Relaxed structures from a DFT study of interstitial H in amorphous In-Zn oxide (In:Zn = 2:1)

They can include metastable forms and reference structures, such as a clean host or a free molecule. Learned potentials proposed many of the starting structures, and made any amorphous part.

A periodic cell (HIn48O96Zn24, charge -1), relaxed in HSE06:
169
Lattice="12.9793 0 0 0 12.9793 0 0 0 12.9793" pbc="T T T"
O 10.579 5.148 0.154
In 7.372 1.644 0.275
In 12.548 10.983 0.383
O 0.311 1.715 0.469
Zn 10.347 3.222 0.452
In 4.235 7.647 0.592
In 10.325 8.654 0.551
O 10.934 12.491 0.559
O 4.743 5.639 0.668
O 2.162 7.004 0.699
O 12.055 7.272 0.722
O 8.992 10.451 0.824
O 5.289 1.36 0.908
Zn 7.589 6.783 0.912
Zn 7.124 10.004 0.86
O 8.494 3.168 1.037
In 2.663 4.892 1.061
O 6.297 8.24 1.069
Zn 1.897 0.537 1.224
O 4.003 9.68 1.159
O 7.749 0.181 1.75
O 11.505 9.825 1.82
In 5.67 12.391 1.829
O 9.262 7.392 1.907
Zn 0.643 7.457 1.898
O 0.753 12.01 1.867
In 0.286 3.128 1.975
In 2.304 10.521 1.954
O 11.208 3.702 2.239
In 10.858 5.925 2.203
In 9.679 12.048 2.24
O 3.5 12.4 2.226
O 2.133 2.014 2.485
O 1.043 5.012 2.537
O 7.232 5.744 2.614
O 3.89 4.088 2.712
Zn 8.305 4.113 2.691
O 6.476 10.653 2.748
In 4.204 2.04 2.756
In 5.23 5.586 2.878
O 4.042 7.312 2.92
In 5.156 9.108 2.943
O 1.162 9.057 2.984
O 9.841 0.952 3.426
O 12.177 7.072 3.425
Zn 12.858 12.763 3.475
O 5.65 0.737 3.588
O 12.74 1.805 3.644
In 12.082 9.38 3.711
In 7.709 0.981 3.854
O 11.379 11.594 3.878
O 9.626 5.478 4.002
In 8.359 7.16 3.978
O 3.552 10.162 4.006
O 8.558 11.792 4.018
In 10.866 2.626 4.084
Zn 3.181 12.305 4.122
Zn 2.667 8.228 4.166
O 8.049 3.048 4.258
O 6.507 8.245 4.341
In 0.431 5.644 4.424
In 7.548 10.155 4.661
O 3.564 2.102 4.845
O 1.323 12.875 4.842
In 1.429 2.081 4.875
O 5.51 4.969 4.921
O 9.186 8.865 4.948
O 11.862 4.278 5.067
O 1.503 7.197 5.322
In 10.087 12.514 5.288
O 1.651 4.223 5.439
Zn 7.397 4.378 5.493
In 3.737 4.095 5.636
O 12.065 9.295 5.741
O 7.642 6.304 5.921
O 3.941 8.196 5.878
O 8.039 0.652 5.995
O 10.764 1.452 5.962
In 5.569 6.913 6.021
O 3.59 12.285 6.005
In 10.365 5.217 6.099
In 4.087 10.248 6.138
O 6.274 10.656 6.239
Zn 4.239 1.148 6.423
Zn 0.634 8.602 6.549
In 10.281 9.235 6.79
O 9.531 11.226 6.805
In 1.516 12.17 6.828
O 0.825 2.179 7.01
O 8.818 4.027 6.976
O 4.058 5.66 7.049
Zn 2.674 7.025 7.002
O 1.911 10.094 7.038
Zn 6.894 12.51 7.059
In 9.12 1.978 7.21
O 10.258 7.011 7.176
O 3.645 2.844 7.35
Zn 0.736 4.243 7.26
Zn 12.114 1.336 7.404
Zn 8.093 7.214 7.564
O 12.643 12.482 7.689
O 5.4 0.574 7.821
O 11.891 4.664 7.888
O 0.689 7.137 7.866
O 6.087 7.657 7.936
In 6.432 9.73 8.251
O 4.392 10.401 8.276
O 8.526 9.012 8.359
O 2.401 0.038 8.578
O 6.207 3.819 8.596
O 10.764 1.952 8.689
In 2.131 2.13 8.746
In 11.797 6.616 8.674
In 4.159 4.38 8.793
O 1.983 4.638 8.818
O 11.036 10.091 8.836
O 7.159 11.616 8.805
O 8.023 1.466 8.902
Zn 8.008 4.31 8.866
O 3.054 7.754 8.941
In 9.213 11.204 8.904
H 9.402 6.395 9.149
In 2.482 9.741 9.108
In 4.272 12.324 9.173
In 6.038 1.911 9.391
O 8.471 6.326 9.402
Zn 1.657 6.423 9.535
In 12.298 11.742 9.562
In 11.615 3.481 9.795
In 4.875 7.535 9.907
O 0.644 10.102 9.929
O 3.871 2.437 9.988
O 0.534 2.483 10.129
O 10.361 12.5 10.181
O 9.212 3.762 10.268
In 11.983 8.79 10.318
O 6.271 8.955 10.333
In 9.42 1.52 10.429
O 4.685 5.582 10.434
O 11.461 5.402 10.538
In 8.261 8.509 10.494
O 5.449 0.238 10.652
O 3.343 11.044 10.666
O 8.417 10.567 10.879
O 0.725 7.231 11.06
Zn 6.903 11.956 11.129
In 9.301 5.459 11.523
O 12.94 12.329 11.514
O 3.82 8.388 11.648
Zn 1.856 11.853 11.591
O 6.263 2.727 11.656
O 8.288 0.365 11.832
O 10.892 2.278 11.774
O 9.478 7.62 11.826
In 1.498 2.635 11.944
In 4.374 1.618 11.983
In 5.626 4.664 12.026
O 11.267 9.92 11.978
Zn 4.473 10.24 12.127
In 9.714 11.592 12.084
Zn 1.836 8.378 12.159
O 2.544 0.633 12.288
O 7.379 5.75 12.27
In 12.536 5.878 12.269
Zn 11.98 0.817 12.387
O 3.343 3.419 12.625
O 5.979 11.281 12.82
O 0.789 4.37 12.934
O 1.477 10.171 12.911

A periodic cell (HIn48O96Zn24, charge -1), relaxed in r2SCAN:
169
Lattice="12.9793 0 0 0 12.9793 0 0 0 12.9793" pbc="T T T"
O 10.568 5.181 0.008
In 7.417 1.635 0.262
O 0.504 1.794 0.415
Zn 10.378 3.281 0.364
In 4.29 7.686 0.476
In 10.359 8.622 0.518
In 12.568 10.989 0.45
O 2.207 7.058 0.599
O 10.942 12.517 0.599
O 4.766 5.696 0.662
Zn 7.677 6.796 0.721
O 12.098 7.208 0.773
Zn 7.186 9.916 0.754
O 9.024 10.464 0.804
O 5.352 1.372 0.956
In 2.737 4.957 1.008
O 6.322 8.205 1.035
O 8.592 3.097 1.05
O 4.024 9.696 1.105
Zn 1.969 0.532 1.287
O 7.706 0.163 1.744
In 5.678 12.297 1.663
O 11.546 9.768 1.826
In 0.416 3.193 1.919
Zn 0.728 7.381 1.877
O 0.766 12.021 1.916
O 9.37 7.375 2.008
In 2.33 10.501 2.023
O 11.342 3.76 2.091
In 10.876 5.886 2.147
O 3.516 12.34 2.107
In 9.609 12.076 2.23
O 1.074 5.161 2.46
O 7.254 5.803 2.513
O 2.204 2.006 2.573
Zn 8.177 4.074 2.632
O 3.886 4.123 2.712
O 6.508 10.595 2.653
In 4.313 2.101 2.786
In 5.256 5.621 2.842
O 3.984 7.31 2.929
In 5.169 9.054 2.897
O 1.213 8.948 3.03
O 9.683 1.139 3.427
O 12.744 1.844 3.518
O 12.115 7.031 3.516
Zn 12.81 12.769 3.486
O 5.48 0.455 3.608
In 12.037 9.244 3.698
In 7.552 0.973 3.849
O 11.231 11.703 3.761
In 10.908 2.726 3.945
O 9.539 5.138 3.915
In 8.384 7.096 3.911
O 7.215 3.043 3.97
O 3.651 10.2 3.992
O 8.443 11.873 4.018
Zn 3.842 12.274 4.046
Zn 2.654 8.175 4.234
O 6.524 8.224 4.329
In 0.462 5.672 4.432
In 7.516 10.151 4.596
O 9.235 8.91 4.733
In 1.494 2.054 4.766
O 3.667 2.147 4.887
O 5.457 5.091 4.912
O 1.037 12.976 5.001
O 11.919 4.287 5.051
In 10.002 12.623 5.219
O 1.672 4.216 5.376
Zn 7.322 4.336 5.396
O 1.447 7.185 5.574
In 3.751 4.134 5.683
O 12.083 9.43 5.71
O 3.958 8.189 5.821
O 10.713 1.566 5.876
O 7.733 6.263 5.859
O 7.981 0.724 5.994
In 10.298 5.15 6.023
In 5.646 6.941 5.977
O 3.557 12.296 5.953
In 4.059 10.237 6.194
O 6.276 10.671 6.235
Zn 4.24 1.149 6.443
In 10.205 9.238 6.606
Zn 0.498 8.586 6.695
O 9.543 11.319 6.759
In 1.479 12.109 6.801
O 0.797 2.243 6.934
O 8.704 3.965 6.888
O 10.223 7.037 6.933
Zn 2.809 7.088 7.022
Zn 12.15 1.288 7.07
Zn 0.561 4.245 7.14
O 4.1 5.651 7.128
O 1.882 10.056 7.059
Zn 6.921 12.487 7.06
In 9.141 1.969 7.25
O 3.662 2.847 7.43
Zn 8.185 7.103 7.617
O 5.395 0.552 7.822
O 11.696 4.649 7.802
O 12.611 12.495 7.801
O 6.141 7.623 7.884
O 8.611 9.068 8.143
H 11.806 10.944 8.079
O 0.078 7.608 8.326
In 6.505 9.7 8.259
O 4.38 10.3 8.327
O 2.364 0.025 8.533
O 11.299 10.205 8.495
In 2.053 2.115 8.634
O 10.922 1.751 8.672
O 6.152 3.794 8.736
O 1.753 4.715 8.711
In 11.248 6.57 8.734
O 7.194 11.615 8.834
O 8.093 1.299 8.888
In 4.03 4.4 8.875
Zn 7.945 4.459 8.851
O 2.956 7.707 8.886
In 9.326 11.216 8.854
In 4.236 12.258 9.133
In 2.265 9.713 9.228
In 6.157 1.85 9.381
O 8.613 6.261 9.384
Zn 1.382 6.502 9.406
In 12.38 0.176 9.747
In 11.542 3.465 9.692
In 4.893 7.559 9.827
O 0.381 2.165 10.065
O 9.271 3.666 10.126
O 10.677 8.037 10.058
O 3.369 2.574 10.211
In 12.419 9.162 10.159
O 10.403 12.543 10.199
O 6.466 8.833 10.266
In 8.582 8.396 10.361
In 9.377 1.508 10.498
O 11.544 5.344 10.477
O 4.579 5.619 10.469
O 5.42 0.232 10.589
O 3.299 11.089 10.682
O 8.589 10.508 10.76
O 0.641 7.351 11.047
Zn 6.969 11.876 10.976
In 9.239 5.48 11.383
O 3.835 8.453 11.538
O 6.284 2.626 11.573
O 0.03 12.433 11.588
Zn 1.904 11.899 11.71
O 8.271 0.287 11.83
O 10.932 2.225 11.771
In 1.699 2.654 11.788
In 4.444 1.551 12.005
In 5.523 4.574 12.014
O 11.378 9.956 11.998
Zn 1.852 8.415 12.124
Zn 4.468 10.276 12.085
In 9.803 11.54 12.056
In 12.555 5.899 12.213
O 7.368 5.43 12.305
O 8.982 7.589 12.254
O 2.63 0.626 12.358
Zn 12.007 0.889 12.677
O 3.564 3.431 12.713
O 6.048 11.238 12.691
O 0.942 4.404 12.765
O 1.503 10.207 12.915

A periodic cell (HIn48O96Zn24, charge -1), relaxed in HSE06:
169
Lattice="12.9793 0 0 0 12.9793 0 0 0 12.9793" pbc="T T T"
In 7.399 1.64 0.26
O 0.504 1.802 0.424
Zn 10.353 3.285 0.369
In 4.307 7.67 0.461
In 10.362 8.622 0.536
In 12.563 10.98 0.481
O 4.778 5.69 0.642
O 2.235 7.032 0.583
O 10.942 12.502 0.6
Zn 7.676 6.8 0.717
O 12.097 7.182 0.78
Zn 7.186 9.933 0.752
O 9.032 10.476 0.811
O 5.341 1.363 0.944
O 8.563 3.101 1.043
In 2.753 4.942 0.985
O 6.325 8.214 1.023
O 4.011 9.663 1.097
Zn 1.978 0.524 1.291
O 7.701 0.179 1.745
In 5.683 12.309 1.65
In 0.42 3.193 1.922
Zn 0.757 7.318 1.854
O 11.558 9.746 1.851
O 0.777 12.004 1.936
O 9.377 7.367 2.014
In 2.336 10.484 2.012
O 11.345 3.766 2.097
In 10.867 5.876 2.144
O 3.532 12.306 2.094
In 9.596 12.104 2.231
O 1.108 5.137 2.468
O 7.239 5.807 2.519
O 2.21 1.985 2.588
Zn 8.159 4.072 2.637
O 6.484 10.604 2.646
O 3.918 4.101 2.655
In 4.304 2.095 2.796
In 5.249 5.611 2.841
O 4.001 7.299 2.922
In 5.17 9.045 2.875
O 1.235 8.911 3.003
O 9.65 1.193 3.437
O 12.763 1.872 3.524
O 12.133 6.98 3.508
Zn 12.813 12.776 3.501
O 5.479 0.472 3.594
In 12.104 9.142 3.673
O 11.19 11.786 3.732
In 7.545 0.991 3.853
O 9.525 5.165 3.927
In 8.367 7.095 3.91
In 10.925 2.72 3.953
O 7.197 3.049 3.978
O 3.661 10.177 3.986
O 8.42 11.884 4.013
Zn 3.886 12.238 4.026
Zn 2.676 8.158 4.231
O 6.512 8.229 4.313
In 0.475 5.643 4.434
In 7.496 10.157 4.579
In 1.496 2.06 4.783
O 9.179 8.902 4.756
O 3.656 2.159 4.903
O 5.42 5.103 4.912
O 11.9 4.295 5.045
O 0.962 0.039 5.075
In 9.974 12.63 5.212
O 1.679 4.211 5.388
Zn 7.314 4.347 5.394
O 1.45 7.173 5.562
In 3.75 4.127 5.721
O 12.066 9.389 5.668
O 3.96 8.194 5.83
O 10.718 1.545 5.885
O 7.708 6.264 5.86
O 3.542 12.279 5.921
O 7.99 0.727 5.997
In 10.295 5.156 6.024
In 5.642 6.948 5.969
In 4.064 10.235 6.198
O 6.278 10.67 6.227
Zn 4.207 1.13 6.461
In 10.195 9.245 6.582
Zn 0.49 8.584 6.687
O 9.581 11.324 6.761
In 1.485 12.105 6.816
O 8.717 3.959 6.883
O 10.221 7.034 6.934
O 0.796 2.264 6.962
Zn 2.819 7.082 7.024
Zn 12.169 1.264 7.063
O 4.107 5.646 7.143
O 1.877 10.062 7.067
Zn 6.923 12.486 7.059
In 9.152 1.969 7.244
Zn 0.574 4.254 7.177
O 3.66 2.846 7.451
Zn 8.182 7.111 7.619
O 5.398 0.544 7.821
O 11.694 4.663 7.804
O 6.137 7.646 7.863
O 12.644 12.502 7.85
O 8.62 9.077 8.136
H 11.816 10.953 8.104
O 0.083 7.595 8.313
In 6.517 9.707 8.254
O 4.395 10.316 8.316
O 2.414 0.045 8.491
O 11.309 10.209 8.499
In 2.048 2.109 8.646
O 10.922 1.758 8.68
O 1.772 4.745 8.72
In 11.258 6.581 8.727
O 6.145 3.783 8.765
O 7.22 11.612 8.831
O 8.099 1.343 8.89
In 4.023 4.399 8.889
Zn 7.948 4.446 8.863
O 2.966 7.729 8.887
In 9.34 11.198 8.852
In 4.245 12.252 9.136
In 2.242 9.712 9.228
In 6.156 1.842 9.37
O 8.605 6.263 9.39
Zn 1.388 6.527 9.422
In 11.524 3.477 9.68
In 12.349 0.204 9.765
In 4.899 7.567 9.813
O 10.683 8.044 10.042
O 0.37 2.177 10.072
O 9.283 3.672 10.142
O 3.336 2.584 10.217
O 6.483 8.819 10.239
In 12.417 9.168 10.173
O 10.387 12.543 10.199
In 8.593 8.4 10.361
In 9.376 1.509 10.501
O 11.556 5.346 10.465
O 4.61 5.629 10.452
O 5.409 0.25 10.579
O 3.287 11.087 10.669
O 8.606 10.506 10.76
Zn 6.981 11.893 10.98
O 0.629 7.353 11.064
In 9.24 5.492 11.379
O 3.852 8.444 11.537
O 6.262 2.636 11.585
O 0.018 12.439 11.58
Zn 1.89 11.901 11.706
O 8.266 0.304 11.831
O 10.912 2.205 11.786
In 1.685 2.657 11.793
In 4.429 1.567 12.002
In 5.542 4.588 11.997
O 11.384 9.952 12.022
Zn 1.863 8.41 12.128
Zn 4.455 10.274 12.085
In 9.815 11.53 12.057
In 12.546 5.889 12.209
O 7.377 5.445 12.29
O 9.002 7.603 12.251
O 2.626 0.629 12.357
Zn 12.011 0.885 12.686
O 3.545 3.433 12.691
O 6.04 11.242 12.686
O 0.935 4.406 12.765
O 1.49 10.21 12.923
O 10.562 5.178 12.974

A periodic cell (In48O96Zn24), relaxed in r2SCAN:
168
Lattice="12.9793 0 0 0 12.9793 0 0 0 12.9793" pbc="T T T"
In 7.408 1.607 0.288
Zn 10.32 3.342 0.292
O 0.485 1.768 0.369
In 12.526 10.954 0.419
In 4.239 7.687 0.498
O 2.157 7.051 0.59
In 10.267 8.624 0.609
O 10.95 12.503 0.573
O 4.725 5.703 0.688
Zn 7.596 6.795 0.801
O 12.05 7.168 0.797
Zn 7.152 9.94 0.78
O 8.998 10.491 0.863
O 5.337 1.338 0.961
In 2.724 4.933 1.042
O 8.581 3.094 1.055
O 6.261 8.225 1.078
O 3.989 9.702 1.101
Zn 1.943 0.537 1.264
O 7.696 0.142 1.765
O 11.534 9.759 1.84
In 5.634 12.304 1.785
In 0.382 3.195 1.862
Zn 0.693 7.385 1.897
O 0.738 12.011 1.86
O 11.306 3.784 2.031
In 2.293 10.497 1.993
O 9.356 7.334 2.058
In 10.891 5.89 2.206
O 3.458 12.362 2.167
In 9.63 12.112 2.256
O 2.189 2.036 2.527
O 1.051 5.154 2.47
Zn 8.152 4.073 2.639
O 7.224 5.803 2.57
O 3.889 4.112 2.732
O 6.498 10.591 2.69
In 4.312 2.087 2.786
In 5.218 5.645 2.872
In 5.139 9.066 2.909
O 3.939 7.328 2.973
O 1.183 8.964 3.032
O 9.699 1.101 3.4
O 12.741 1.81 3.501
O 12.127 7.053 3.538
Zn 12.842 12.75 3.462
O 5.49 0.504 3.646
In 12.014 9.276 3.74
O 11.284 11.688 3.814
In 7.565 0.96 3.878
In 10.897 2.699 3.9
O 9.53 5.161 3.941
O 7.309 3.04 4.036
In 8.368 7.08 3.978
O 3.58 10.201 4.006
O 8.493 11.854 4.045
Zn 3.319 12.342 4.108
Zn 2.61 8.232 4.287
In 0.474 5.689 4.44
O 6.498 8.241 4.359
In 7.587 10.12 4.598
In 1.495 2.079 4.708
O 9.267 8.851 4.829
O 1.335 12.865 4.799
O 3.645 2.128 4.875
O 5.454 5.091 4.921
O 11.922 4.271 4.963
In 10.038 12.574 5.29
O 1.696 4.235 5.358
Zn 7.31 4.353 5.435
O 1.403 7.205 5.643
In 3.768 4.112 5.687
O 10.707 1.583 5.849
O 12.081 9.402 5.752
O 7.676 6.28 5.922
O 3.908 8.236 5.891
O 8.046 0.697 6.021
In 10.317 5.101 6
In 5.606 6.958 6.001
O 3.563 12.265 6.048
In 4.25 10.283 6.08
O 6.372 10.68 6.239
Zn 4.312 1.137 6.388
O 0.857 2.204 6.849
Zn 0.458 8.605 6.804
In 10.26 9.182 6.752
O 9.559 11.244 6.806
In 1.458 12.109 6.794
O 8.704 3.988 6.913
O 10.198 6.935 7.034
Zn 2.776 7.016 7.038
Zn 12.133 1.426 7.077
Zn 0.63 4.216 7.112
O 4.125 5.646 7.125
Zn 6.996 12.486 7.098
In 9.157 1.997 7.249
O 1.752 10.066 7.306
O 3.692 2.809 7.418
O 11.73 4.515 7.714
Zn 8.139 7.044 7.688
O 12.594 12.592 7.653
O 5.435 0.552 7.805
O 6.03 7.697 7.91
O 8.565 8.963 8.24
O 4.47 10.39 8.238
In 6.546 9.731 8.274
O 0.017 7.643 8.443
O 2.299 0.003 8.571
In 2.063 2.101 8.611
O 1.837 4.709 8.628
O 10.915 1.758 8.684
O 6.134 3.778 8.731
In 11.354 6.35 8.693
O 11.156 9.924 8.724
O 8.091 1.453 8.928
In 4.041 4.375 8.867
Zn 7.93 4.433 8.866
O 2.931 7.583 8.942
In 9.424 11.152 8.909
O 7.286 11.635 8.856
In 2.693 9.604 9.105
In 4.198 12.324 9.084
In 6.125 1.852 9.401
O 8.036 6.307 9.529
Zn 1.25 6.401 9.482
In 12.381 0.057 9.642
In 11.632 3.419 9.777
In 4.982 7.439 9.838
O 0.415 2.074 10.046
O 9.454 3.876 10.069
O 3.377 2.547 10.204
O 12.463 5.237 10.249
O 10.404 12.545 10.232
O 10.452 7.335 10.297
In 11.947 8.848 10.271
O 6.312 8.957 10.318
In 8.391 8.384 10.422
In 9.408 1.521 10.483
O 4.556 5.563 10.507
O 5.381 0.197 10.576
O 3.206 10.997 10.581
O 8.569 10.472 10.803
Zn 6.958 11.872 10.966
O 0.541 7.62 11.072
In 9.111 5.641 11.358
O 3.811 8.434 11.517
O 0.008 12.345 11.509
O 6.28 2.6 11.583
O 10.942 2.237 11.739
Zn 1.9 11.888 11.704
O 8.267 0.301 11.815
In 1.703 2.651 11.768
In 4.441 1.522 12.021
O 11.27 9.867 12.021
Zn 4.555 10.202 12.009
In 5.5 4.539 12.066
In 9.733 11.554 12.092
In 12.568 5.911 12.21
Zn 1.862 8.456 12.164
O 2.629 0.584 12.342
O 7.331 5.402 12.414
O 8.793 7.712 12.364
Zn 12.018 0.847 12.583
O 3.567 3.406 12.723
O 10.602 5.182 12.743
O 6.019 11.246 12.694
O 0.949 4.385 12.812
O 1.473 10.235 12.877
